Relaxed crystal structures

KNa2AuO2 (Pnnm), relaxed in PBE:
{"group": "Pnnm", "cell": {"a": 5.543, "b": 10.289, "c": 3.968}, "sites": [["K", "2a", 0, 0, 0], ["Na", "4g", 0.4199, 0.2277, 0], ["Au", "2c", 0, 0.5, 0], ["O", "4g", 0.2439, 0.6468, 0]]}

NaCoO2 (R-3m), relaxed in PBE:
{"group": "R-3m", "cell": {"a": 2.927, "c": 15.597}, "sites": [["Co", "3a", 0, 0, 0], ["Na", "3b", 0, 0, 0.5], ["O", "6c", 0, 0, 0.2707]]}
